Relaxed structures: P63mc CdS(10-10) on P-3m1 CaCd2Sb2(0001)

2 cells of CdS(10-10) on 3 of CaCd2Sb2(0001), with [1-213] along [1-100]; the film is strained by +3.5% and −2.6% in the plane and −0.3% along its normal. The learned potential PET-MAD placed the film on the substrate, for up to three pairs of terminations. DFT then relaxed up to 6 Å on each side of the interface, with the rest of the substrate held and the rest of the film rigid, and the same atoms of each slab alone.

The interface (9 Ca, 42 Cd, 24 S and 18 Sb atoms), relaxed in r2SCAN+rVV10:
93
Lattice="0 8.0813 0 -6.9986 -4.0407 0 0 0 56" pbc="T T F"
Cd -4.668 -2.693 7.113
Cd -2.335 1.348 7.113
Cd -0.002 5.389 7.113
Sb -2.335 -1.343 7.656
Sb -4.668 2.697 7.656
Sb -0.002 2.697 7.656
Ca -4.665 0 9.62
Ca 0.001 0 9.62
Ca -2.332 4.041 9.62
Sb -4.666 -2.694 11.39
Sb -2.333 1.347 11.39
Sb 0 5.388 11.39
Cd -2.333 -1.347 12.405
Cd -4.666 2.694 12.405
Cd 0 2.694 12.405
Cd -4.666 -2.694 14.369
Cd -2.333 1.347 14.369
Cd 0 5.388 14.369
Sb -2.333 -1.347 15.383
Sb -4.666 2.694 15.383
Sb 0 2.694 15.383
Ca -4.666 0 17.176
Ca 0 0 17.176
Ca -2.333 4.041 17.176
Sb -4.666 -2.694 18.97
Sb -2.333 1.347 18.97
Sb 0 5.388 18.97
Cd -2.333 -1.347 19.984
Cd -4.666 2.694 19.984
Cd 0 2.694 19.984
Cd -4.666 -2.694 21.948
Cd -2.333 1.347 21.948
Cd 0 5.388 21.948
Sb -0.006 2.678 22.944
Sb -4.666 2.707 22.955
Sb -2.317 6.729 22.952
Ca -4.72 -0.002 24.668
Ca -6.982 4.042 24.771
Ca -2.307 4.042 24.76
Sb -2.469 1.342 26.351
Sb -4.618 -2.574 26.637
Sb -6.946 1.194 26.794
Cd -2.17 -1.245 27.191
Cd -0.165 2.342 27.488
Cd -4.646 2.751 27.453
Cd -3.798 5.857 29.553
Cd -6.776 0.524 29.662
S -4.73 3.536 29.887
S -0.808 2.157 29.963
S -4.611 -0.152 30.787
S -1.461 6.036 30.795
Cd -3.114 1.914 30.915
Cd -6.961 4.047 30.953
Cd -5.114 -0.992 33.166
Cd -1.623 5.058 33.18
S -6.376 -3.213 33.273
S -2.876 2.841 33.264
S -2.908 -1.217 34.428
S -6.407 0.803 34.428
Cd -1.625 0.994 34.415
Cd -5.124 3.014 34.415
Cd -6.875 -0.015 36.791
S -1.157 1.812 36.779
S -4.656 3.833 36.779
Cd -3.376 6.046 36.791
S -4.658 -0.207 38.012
Cd -3.375 2.004 37.999
Cd -6.874 4.024 37.999
S -1.158 5.854 38.012
S -6.406 -3.238 40.362
Cd -5.126 -1.025 40.375
S -2.907 2.823 40.362
Cd -1.626 5.036 40.375
S -2.908 -1.217 41.595
S -6.407 0.803 41.595
Cd -1.625 0.994 41.582
Cd -5.124 3.014 41.582
S -1.157 1.812 43.946
S -4.656 3.833 43.946
Cd -6.875 -0.015 43.958
Cd -3.376 6.046 43.958
Cd -3.401 1.965 45.097
Cd -6.901 3.985 45.097
S -4.676 -0.245 45.203
S -1.177 5.816 45.203
S -6.453 -3.317 47.502
S -2.954 2.744 47.502
Cd -5.147 -1.049 47.631
Cd -1.648 5.012 47.631
Cd -1.871 0.577 48.134
Cd -5.37 2.597 48.134
S -3.016 -1.4 48.889
S -6.516 0.62 48.889

The strained slab of P63mc CdS(10-10) alone (24 Cd and 24 S atoms), relaxed in r2SCAN+rVV10:
48
Lattice="0 8.0813 0 -6.9986 -4.0407 0 0 0 33.6" pbc="T T F"
S -1.257 1.638 7.099
S -4.756 3.658 7.099
Cd -0.112 3.616 7.854
Cd -3.611 5.635 7.854
Cd -3.39 1.985 8.354
Cd -6.889 4.006 8.354
S -4.696 -0.283 8.485
S -1.197 5.779 8.485
S -6.418 -3.276 10.786
S -2.918 2.785 10.786
Cd -5.146 -1.065 10.888
Cd -1.647 4.996 10.887
S -2.901 -1.216 12.04
S -6.401 0.804 12.04
Cd -1.618 0.994 12.027
Cd -5.118 3.015 12.027
Cd -6.869 -0.014 14.403
S -1.15 1.813 14.39
S -4.65 3.833 14.39
Cd -3.37 6.047 14.403
S -4.651 -0.206 15.623
Cd -3.368 2.005 15.61
Cd -6.867 4.025 15.61
S -1.152 5.855 15.623
S -6.399 -3.238 17.974
Cd -5.119 -1.024 17.986
S -2.9 2.823 17.974
Cd -1.62 5.037 17.986
S -2.901 -1.216 19.207
S -6.401 0.804 19.207
Cd -1.618 0.994 19.194
Cd -5.118 3.015 19.194
Cd -6.869 -0.014 21.57
S -1.15 1.813 21.557
S -4.65 3.833 21.557
Cd -3.37 6.047 21.57
Cd -3.395 1.965 22.709
Cd -6.894 3.986 22.709
S -4.669 -0.244 22.815
S -1.17 5.817 22.815
S -6.447 -3.317 25.113
S -2.947 2.744 25.113
Cd -5.141 -1.048 25.242
Cd -1.641 5.013 25.242
Cd -1.864 0.578 25.746
Cd -5.364 2.598 25.746
S -3.01 -1.399 26.501
S -6.509 0.621 26.501
